Relaxed structures from a DFT study of H2 adsorbed on Rh(111) precovered with 11.9 O per nm²

They can include metastable forms and reference structures, such as a clean host or a free molecule. Learned potentials proposed many of the starting structures, and made any amorphous part.

A slab (H2O12Rh64), relaxed in rev-vdW-DF2 with the first 32 atoms held:
78
Lattice="10.7803 0 0 -5.3901 9.336 0 0 0 25" pbc="T T F"
Rh 0 1.556 6
Rh 2.695 1.556 6
Rh 5.39 1.556 6
Rh 8.085 1.556 6
Rh -1.347 3.89 6
Rh 1.347 3.89 6
Rh 4.043 3.89 6
Rh 6.738 3.89 6
Rh -2.695 6.224 6
Rh 0 6.224 6
Rh 2.695 6.224 6
Rh 5.39 6.224 6
Rh -4.043 8.558 6
Rh -1.348 8.558 6
Rh 1.348 8.558 6
Rh 4.043 8.558 6
Rh 1.347 0.778 8.2
Rh 4.043 0.778 8.2
Rh 6.738 0.778 8.2
Rh 9.433 0.778 8.2
Rh 0 3.112 8.2
Rh 2.695 3.112 8.2
Rh 5.39 3.112 8.2
Rh 8.085 3.112 8.2
Rh -1.347 5.446 8.2
Rh 1.347 5.446 8.2
Rh 4.043 5.446 8.2
Rh 6.738 5.446 8.2
Rh -2.695 7.78 8.2
Rh 0 7.78 8.2
Rh 2.695 7.78 8.2
Rh 5.39 7.78 8.2
Rh 1.354 2.33 10.349
Rh -2.688 4.664 10.349
Rh 4.049 6.998 10.349
Rh 0.007 9.332 10.349
Rh 10.769 0.007 10.373
Rh -1.341 2.326 10.387
Rh 4.053 2.332 10.387
Rh 6.726 2.341 10.373
Rh 0.01 4.666 10.387
Rh 2.684 4.675 10.373
Rh 5.397 4.66 10.387
Rh -4.032 7 10.387
Rh -1.359 7.009 10.373
Rh 1.354 6.994 10.387
Rh -2.688 9.328 10.387
Rh 2.705 9.334 10.387
Rh -0.042 1.538 12.637
Rh 8.11 1.542 12.607
Rh 5.385 1.601 12.639
Rh 1.342 3.935 12.638
Rh 4.067 3.876 12.608
Rh 6.696 3.873 12.638
Rh 0.024 6.21 12.608
Rh 2.653 6.207 12.638
Rh -2.701 6.269 12.638
Rh -4.018 8.544 12.608
Rh -1.389 8.541 12.638
Rh 4.037 8.604 12.637
Rh 2.671 1.57 12.72
Rh -1.371 3.904 12.72
Rh 5.367 6.238 12.72
Rh 1.324 8.572 12.72
O 1.301 0.731 13.854
O 4.061 0.768 13.855
O 6.756 0.842 13.854
O 0.018 3.102 13.854
O 8.039 3.064 13.853
O 2.713 3.176 13.854
O 3.996 5.399 13.854
O 6.755 5.436 13.855
O -1.33 5.51 13.854
O -0.046 7.733 13.854
O 2.713 7.77 13.855
O 5.408 7.844 13.853
H 9.788 0.678 16.02
H 9.063 0.878 16.013

A slab (H2O12Rh64), relaxed in rev-vdW-DF2 with the first 32 atoms held:
78
Lattice="10.7803 0 0 -5.3901 9.336 0 0 0 25" pbc="T T F"
Rh 0 1.556 6
Rh 2.695 1.556 6
Rh 5.39 1.556 6
Rh 8.085 1.556 6
Rh -1.347 3.89 6
Rh 1.347 3.89 6
Rh 4.043 3.89 6
Rh 6.738 3.89 6
Rh -2.695 6.224 6
Rh 0 6.224 6
Rh 2.695 6.224 6
Rh 5.39 6.224 6
Rh -4.043 8.558 6
Rh -1.348 8.558 6
Rh 1.348 8.558 6
Rh 4.043 8.558 6
Rh 1.347 0.778 8.2
Rh 4.043 0.778 8.2
Rh 6.738 0.778 8.2
Rh 9.433 0.778 8.2
Rh 0 3.112 8.2
Rh 2.695 3.112 8.2
Rh 5.39 3.112 8.2
Rh 8.085 3.112 8.2
Rh -1.347 5.446 8.2
Rh 1.347 5.446 8.2
Rh 4.043 5.446 8.2
Rh 6.738 5.446 8.2
Rh -2.695 7.78 8.2
Rh 0 7.78 8.2
Rh 2.695 7.78 8.2
Rh 5.39 7.78 8.2
Rh 5.389 0.009 10.344
Rh 6.729 2.33 10.344
Rh 6.735 7.003 10.338
Rh 0.004 0.009 10.369
Rh 2.7 0 10.388
Rh 8.086 -0.001 10.377
Rh -1.34 2.328 10.383
Rh 1.358 2.34 10.374
Rh 4.044 2.333 10.42
Rh 0.003 4.666 10.377
Rh 2.695 4.656 10.374
Rh 5.392 4.663 10.388
Rh 8.083 4.666 10.379
Rh -1.347 7.004 10.379
Rh 1.357 6.998 10.383
Rh 4.036 6.994 10.37
Rh -0.03 1.501 12.597
Rh 8.118 1.531 12.612
Rh 6.74 3.899 12.608
Rh -2.784 6.275 12.596
Rh 2.727 6.277 12.598
Rh 5.422 6.277 12.59
Rh -4.073 8.503 12.59
Rh -1.355 8.55 12.608
Rh 1.385 8.541 12.612
Rh 4.017 8.572 12.598
Rh -1.376 3.908 12.684
Rh 1.339 3.894 12.749
Rh -0.031 6.238 12.685
Rh 2.661 1.52 12.774
Rh 4.056 3.935 12.774
Rh 5.413 1.542 12.882
O -0.061 3.026 13.847
O 8.065 3.088 13.832
O -1.465 5.513 13.838
O 1.391 5.541 13.847
O 0.01 7.808 13.832
O 1.23 0.649 13.871
O 3.991 0.662 13.92
O 6.896 0.686 13.897
O 2.69 3.114 13.915
O 5.464 3.213 13.92
O 4.095 5.61 13.871
O 6.708 7.018 13.934
H 3.837 8.191 14.332
H 4.226 8.941 14.33

A slab (H2O12Rh64), relaxed in rev-vdW-DF2 with the first 32 atoms held:
78
Lattice="10.7803 0 0 -5.3901 9.336 0 0 0 25" pbc="T T F"
Rh 0 1.556 6
Rh 2.695 1.556 6
Rh 5.39 1.556 6
Rh 8.085 1.556 6
Rh -1.347 3.89 6
Rh 1.347 3.89 6
Rh 4.043 3.89 6
Rh 6.738 3.89 6
Rh -2.695 6.224 6
Rh 0 6.224 6
Rh 2.695 6.224 6
Rh 5.39 6.224 6
Rh -4.043 8.558 6
Rh -1.348 8.558 6
Rh 1.348 8.558 6
Rh 4.043 8.558 6
Rh 1.347 0.778 8.2
Rh 4.043 0.778 8.2
Rh 6.738 0.778 8.2
Rh 9.433 0.778 8.2
Rh 0 3.112 8.2
Rh 2.695 3.112 8.2
Rh 5.39 3.112 8.2
Rh 8.085 3.112 8.2
Rh -1.347 5.446 8.2
Rh 1.347 5.446 8.2
Rh 4.043 5.446 8.2
Rh 6.738 5.446 8.2
Rh -2.695 7.78 8.2
Rh 0 7.78 8.2
Rh 2.695 7.78 8.2
Rh 5.39 7.78 8.2
Rh 0.009 0.002 10.334
Rh 8.079 0.004 10.338
Rh 4.046 6.994 10.335
Rh 2.701 0.001 10.37
Rh 5.385 0.004 10.369
Rh -1.347 2.344 10.381
Rh 1.353 2.334 10.371
Rh 4.044 2.333 10.425
Rh 6.732 2.336 10.369
Rh -2.686 4.67 10.39
Rh -0.005 4.671 10.387
Rh 2.698 4.663 10.371
Rh 5.393 4.662 10.37
Rh -4.027 6.993 10.383
Rh -1.344 6.993 10.389
Rh 1.339 6.997 10.381
Rh -0.031 1.523 12.562
Rh 8.1 1.524 12.574
Rh 1.326 3.902 12.573
Rh 6.743 3.901 12.58
Rh 2.707 6.267 12.563
Rh 5.358 6.262 12.573
Rh -1.355 8.547 12.58
Rh -4.092 8.566 12.572
Rh 1.381 8.56 12.574
Rh 4.034 8.562 12.578
Rh 2.656 1.547 12.824
Rh 5.415 1.541 12.818
Rh -1.359 3.848 12.82
Rh 4.031 3.928 12.824
Rh -2.759 6.261 12.827
Rh 0.03 6.255 12.82
O 1.208 0.71 13.885
O 4.036 0.66 13.921
O 6.861 0.706 13.887
O 9.428 2.174 13.885
O 2.576 3.181 13.924
O 5.489 3.177 13.922
O 0.089 4.616 13.925
O 7.979 4.62 13.932
O 4.031 5.601 13.885
O -1.359 7.117 13.932
O 1.483 7.085 13.886
O 6.573 7.097 13.891
H 3.813 8.214 14.344
H 4.261 8.911 14.342

A slab (H2O12Rh64), relaxed in rev-vdW-DF2 with the first 32 atoms held:
78
Lattice="10.7803 0 0 -5.3901 9.336 0 0 0 25" pbc="T T F"
Rh 0 1.556 6
Rh 2.695 1.556 6
Rh 5.39 1.556 6
Rh 8.085 1.556 6
Rh -1.347 3.89 6
Rh 1.347 3.89 6
Rh 4.043 3.89 6
Rh 6.738 3.89 6
Rh -2.695 6.224 6
Rh 0 6.224 6
Rh 2.695 6.224 6
Rh 5.39 6.224 6
Rh -4.043 8.558 6
Rh -1.348 8.558 6
Rh 1.348 8.558 6
Rh 4.043 8.558 6
Rh 1.347 0.778 8.2
Rh 4.043 0.778 8.2
Rh 6.738 0.778 8.2
Rh 9.433 0.778 8.2
Rh 0 3.112 8.2
Rh 2.695 3.112 8.2
Rh 5.39 3.112 8.2
Rh 8.085 3.112 8.2
Rh -1.347 5.446 8.2
Rh 1.347 5.446 8.2
Rh 4.043 5.446 8.2
Rh 6.738 5.446 8.2
Rh -2.695 7.78 8.2
Rh 0 7.78 8.2
Rh 2.695 7.78 8.2
Rh 5.39 7.78 8.2
Rh 1.354 2.33 10.349
Rh -2.688 4.664 10.349
Rh 4.049 6.998 10.349
Rh 0.007 9.332 10.349
Rh 10.769 0.007 10.373
Rh -1.341 2.326 10.387
Rh 4.053 2.332 10.388
Rh 6.726 2.341 10.373
Rh 0.01 4.666 10.387
Rh 2.684 4.675 10.373
Rh 5.397 4.66 10.387
Rh -4.032 7 10.387
Rh -1.359 7.009 10.373
Rh 1.354 6.994 10.387
Rh -2.688 9.328 10.387
Rh 2.705 9.334 10.387
Rh -0.042 1.538 12.636
Rh 8.11 1.542 12.606
Rh 5.384 1.601 12.639
Rh 1.341 3.935 12.638
Rh 4.067 3.876 12.608
Rh 6.695 3.873 12.638
Rh 0.024 6.21 12.608
Rh 2.653 6.207 12.638
Rh -2.701 6.269 12.639
Rh -4.019 8.544 12.608
Rh -1.39 8.541 12.638
Rh 4.037 8.603 12.637
Rh 2.671 1.57 12.72
Rh -1.371 3.904 12.72
Rh 5.366 6.238 12.72
Rh 1.324 8.572 12.719
O 1.3 0.731 13.854
O 4.06 0.768 13.855
O 6.756 0.842 13.854
O 0.018 3.101 13.855
O 8.038 3.064 13.853
O 2.713 3.176 13.854
O 3.996 5.399 13.854
O 6.755 5.436 13.855
O -1.33 5.51 13.854
O -0.046 7.733 13.853
O 2.713 7.77 13.855
O 5.408 7.844 13.853
H 9.001 0.748 16.016
H 9.747 0.841 16.018

A slab (H2O12Rh64), relaxed in rev-vdW-DF2 with the first 32 atoms held:
78
Lattice="10.7803 0 0 -5.3901 9.336 0 0 0 25" pbc="T T F"
Rh 0 1.556 6
Rh 2.695 1.556 6
Rh 5.39 1.556 6
Rh 8.085 1.556 6
Rh -1.347 3.89 6
Rh 1.347 3.89 6
Rh 4.043 3.89 6
Rh 6.738 3.89 6
Rh -2.695 6.224 6
Rh 0 6.224 6
Rh 2.695 6.224 6
Rh 5.39 6.224 6
Rh -4.043 8.558 6
Rh -1.348 8.558 6
Rh 1.348 8.558 6
Rh 4.043 8.558 6
Rh 1.347 0.778 8.2
Rh 4.043 0.778 8.2
Rh 6.738 0.778 8.2
Rh 9.433 0.778 8.2
Rh 0 3.112 8.2
Rh 2.695 3.112 8.2
Rh 5.39 3.112 8.2
Rh 8.085 3.112 8.2
Rh -1.347 5.446 8.2
Rh 1.347 5.446 8.2
Rh 4.043 5.446 8.2
Rh 6.738 5.446 8.2
Rh -2.695 7.78 8.2
Rh 0 7.78 8.2
Rh 2.695 7.78 8.2
Rh 5.39 7.78 8.2
Rh 6.744 2.33 10.349
Rh 2.702 4.664 10.349
Rh -1.341 6.998 10.349
Rh -5.384 9.332 10.349
Rh 5.378 0.007 10.373
Rh -1.337 2.332 10.387
Rh 1.336 2.341 10.373
Rh 4.049 2.326 10.387
Rh 0.007 4.66 10.387
Rh 5.4 4.666 10.387
Rh 8.074 4.675 10.373
Rh -4.036 6.994 10.387
Rh 1.358 7 10.387
Rh 4.031 7.009 10.373
Rh -2.685 9.334 10.387
Rh 2.702 9.328 10.387
Rh 2.72 1.543 12.607
Rh 5.348 1.538 12.638
Rh -0.006 1.601 12.638
Rh -1.323 3.876 12.608
Rh 1.305 3.873 12.638
Rh 6.732 3.935 12.638
Rh -2.738 6.207 12.639
Rh 5.414 6.209 12.607
Rh 2.689 6.269 12.638
Rh 1.372 8.544 12.608
Rh 4 8.54 12.638
Rh -1.354 8.603 12.639
Rh 8.061 1.57 12.719
Rh 4.018 3.904 12.72
Rh -0.024 6.238 12.72
Rh -4.066 8.572 12.72
O 6.691 0.731 13.854
O 1.366 0.843 13.852
O 9.45 0.768 13.855
O 2.648 3.065 13.854
O 5.408 3.102 13.855
O 8.103 3.176 13.854
O -1.394 5.399 13.853
O 1.365 5.436 13.855
O 4.06 5.51 13.854
O 5.343 7.731 13.852
O -2.678 7.77 13.855
O 0.018 7.844 13.853
H 10.702 0.042 16.32
H -5.196 9.196 16.996

A slab (H2O12Rh64), relaxed in rev-vdW-DF2 with the first 32 atoms held:
78
Lattice="10.7803 0 0 -5.3901 9.336 0 0 0 22.5" pbc="T T F"
Rh 0 1.556 6
Rh 2.695 1.556 6
Rh 5.39 1.556 6
Rh 8.085 1.556 6
Rh -1.347 3.89 6
Rh 1.347 3.89 6
Rh 4.043 3.89 6
Rh 6.738 3.89 6
Rh -2.695 6.224 6
Rh 0 6.224 6
Rh 2.695 6.224 6
Rh 5.39 6.224 6
Rh -4.043 8.558 6
Rh -1.348 8.558 6
Rh 1.348 8.558 6
Rh 4.043 8.558 6
Rh 1.347 0.778 8.2
Rh 4.043 0.778 8.2
Rh 6.738 0.778 8.2
Rh 9.433 0.778 8.2
Rh 0 3.112 8.2
Rh 2.695 3.112 8.2
Rh 5.39 3.112 8.2
Rh 8.085 3.112 8.2
Rh -1.347 5.446 8.2
Rh 1.347 5.446 8.2
Rh 4.043 5.446 8.2
Rh 6.738 5.446 8.2
Rh -2.695 7.78 8.2
Rh 0 7.78 8.2
Rh 2.695 7.78 8.2
Rh 5.39 7.78 8.2
Rh 0.008 0.003 10.33
Rh 8.075 0.006 10.329
Rh 4.044 6.993 10.33
Rh 2.702 0.002 10.371
Rh 5.383 0.005 10.371
Rh -1.347 2.347 10.385
Rh 1.353 2.334 10.374
Rh 4.043 2.334 10.428
Rh 6.729 2.338 10.371
Rh -2.687 4.67 10.39
Rh -0.005 4.671 10.39
Rh 2.698 4.664 10.374
Rh 5.392 4.661 10.371
Rh -4.025 6.992 10.386
Rh -1.345 6.994 10.39
Rh 1.336 6.995 10.385
Rh 4.039 8.56 12.46
Rh -0.04 1.512 12.581
Rh 8.108 1.515 12.583
Rh 1.327 3.902 12.574
Rh 6.744 3.9 12.583
Rh 2.713 6.281 12.582
Rh 5.357 6.272 12.583
Rh -1.353 8.547 12.583
Rh -4.1 8.562 12.583
Rh 1.394 8.558 12.583
Rh 2.652 1.545 12.828
Rh 5.418 1.54 12.82
Rh -1.358 3.842 12.825
Rh 4.031 3.933 12.828
Rh -2.758 6.261 12.829
Rh 0.037 6.257 12.826
O 1.203 0.705 13.893
O 4.036 0.659 13.923
O 6.865 0.704 13.891
O 9.426 2.17 13.897
O 2.575 3.182 13.926
O 5.49 3.177 13.923
O 0.091 4.616 13.927
O 7.981 4.62 13.934
O 4.034 5.607 13.893
O -1.358 7.117 13.934
O 1.487 7.09 13.898
O 6.575 7.096 13.899
H 3.751 8.294 15.48
H 4.303 8.81 15.467

A slab (H2O12Rh64), relaxed in rev-vdW-DF2 with the first 32 atoms held:
78
Lattice="10.7803 0 0 -5.3901 9.336 0 0 0 22.5" pbc="T T F"
Rh 0 1.556 6
Rh 2.695 1.556 6
Rh 5.39 1.556 6
Rh 8.085 1.556 6
Rh -1.347 3.89 6
Rh 1.347 3.89 6
Rh 4.043 3.89 6
Rh 6.738 3.89 6
Rh -2.695 6.224 6
Rh 0 6.224 6
Rh 2.695 6.224 6
Rh 5.39 6.224 6
Rh -4.043 8.558 6
Rh -1.348 8.558 6
Rh 1.348 8.558 6
Rh 4.043 8.558 6
Rh 1.347 0.778 8.2
Rh 4.043 0.778 8.2
Rh 6.738 0.778 8.2
Rh 9.433 0.778 8.2
Rh 0 3.112 8.2
Rh 2.695 3.112 8.2
Rh 5.39 3.112 8.2
Rh 8.085 3.112 8.2
Rh -1.347 5.446 8.2
Rh 1.347 5.446 8.2
Rh 4.043 5.446 8.2
Rh 6.738 5.446 8.2
Rh -2.695 7.78 8.2
Rh 0 7.78 8.2
Rh 2.695 7.78 8.2
Rh 5.39 7.78 8.2
Rh 6.74 2.331 10.34
Rh 2.69 4.66 10.348
Rh 0.011 0.006 10.375
Rh 2.684 0.005 10.377
Rh 5.379 0.001 10.365
Rh -1.343 2.337 10.393
Rh 1.349 2.331 10.427
Rh 4.038 2.336 10.387
Rh -2.693 4.664 10.382
Rh 0.005 4.662 10.351
Rh 5.392 4.663 10.381
Rh -4.039 7.003 10.377
Rh -1.345 7.004 10.382
Rh 1.349 6.996 10.368
Rh 4.045 7.003 10.386
Rh 2.706 9.332 10.362
Rh 1.34 8.54 12.504
Rh 5.458 1.559 12.598
Rh 8 1.56 12.599
Rh 6.733 3.806 12.6
Rh -1.359 3.902 12.608
Rh 4.044 3.904 12.616
Rh 0.01 6.296 12.624
Rh 2.675 6.294 12.626
Rh -1.28 8.564 12.608
Rh 3.957 8.571 12.609
Rh -2.703 6.213 12.684
Rh 5.384 6.213 12.683
Rh -4.053 8.576 12.744
Rh -0.066 1.564 12.782
Rh 2.742 1.56 12.769
Rh 1.339 3.932 12.899
O 6.731 5.332 13.837
O -1.318 5.462 13.824
O 4.005 5.462 13.83
O -2.602 7.788 13.849
O 5.279 7.789 13.849
O 4.215 0.744 13.872
O 9.243 0.748 13.876
O 1.342 0.792 13.913
O 6.725 2.328 13.938
O -0.139 3.14 13.932
O 2.82 3.135 13.927
O 1.342 5.653 13.914
H 1.617 8.506 15.455
H 0.972 8.898 15.482

A slab (O12Rh64), relaxed in rev-vdW-DF2 with the first 32 atoms held:
76
Lattice="10.7803 0 0 -5.3901 9.336 0 0 0 25" pbc="T T F"
Rh 0 1.556 6
Rh 2.695 1.556 6
Rh 5.39 1.556 6
Rh 8.085 1.556 6
Rh -1.347 3.89 6
Rh 1.347 3.89 6
Rh 4.043 3.89 6
Rh 6.738 3.89 6
Rh -2.695 6.224 6
Rh 0 6.224 6
Rh 2.695 6.224 6
Rh 5.39 6.224 6
Rh -4.043 8.558 6
Rh -1.348 8.558 6
Rh 1.348 8.558 6
Rh 4.043 8.558 6
Rh 1.347 0.778 8.2
Rh 4.043 0.778 8.2
Rh 6.738 0.778 8.2
Rh 9.433 0.778 8.2
Rh 0 3.112 8.2
Rh 2.695 3.112 8.2
Rh 5.39 3.112 8.2
Rh 8.085 3.112 8.2
Rh -1.347 5.446 8.2
Rh 1.347 5.446 8.2
Rh 4.043 5.446 8.2
Rh 6.738 5.446 8.2
Rh -2.695 7.78 8.2
Rh 0 7.78 8.2
Rh 2.695 7.78 8.2
Rh 5.39 7.78 8.2
Rh 5.388 0.01 10.35
Rh 6.728 2.331 10.35
Rh -4.042 7.001 10.341
Rh 0.007 0.008 10.361
Rh 2.701 0.001 10.389
Rh 8.083 0.001 10.361
Rh -1.339 2.33 10.384
Rh 1.359 2.341 10.377
Rh 4.044 2.333 10.423
Rh 0.004 4.665 10.377
Rh 2.695 4.654 10.378
Rh 5.393 4.662 10.389
Rh 8.083 4.665 10.38
Rh -1.347 7.004 10.38
Rh 1.355 6.997 10.384
Rh 4.039 6.991 10.361
Rh 4.017 8.572 12.492
Rh -0.043 1.486 12.611
Rh 8.13 1.517 12.628
Rh 6.741 3.897 12.614
Rh -2.785 6.275 12.597
Rh 2.734 6.295 12.612
Rh 5.418 6.289 12.603
Rh -4.086 8.501 12.602
Rh 1.404 8.537 12.628
Rh -1.353 8.55 12.613
Rh -1.374 3.905 12.683
Rh 1.348 3.889 12.745
Rh -0.027 6.238 12.683
Rh 2.657 1.514 12.775
Rh 4.059 3.942 12.775
Rh 5.415 1.541 12.883
O -0.057 3.024 13.844
O 8.069 3.083 13.831
O -1.462 5.512 13.834
O 1.394 5.538 13.845
O 0.017 7.807 13.831
O 1.219 0.646 13.879
O 3.992 0.66 13.924
O 6.903 0.682 13.907
O 2.694 3.112 13.914
O 5.466 3.213 13.924
O 4.092 5.621 13.879
O 6.714 7.015 13.939
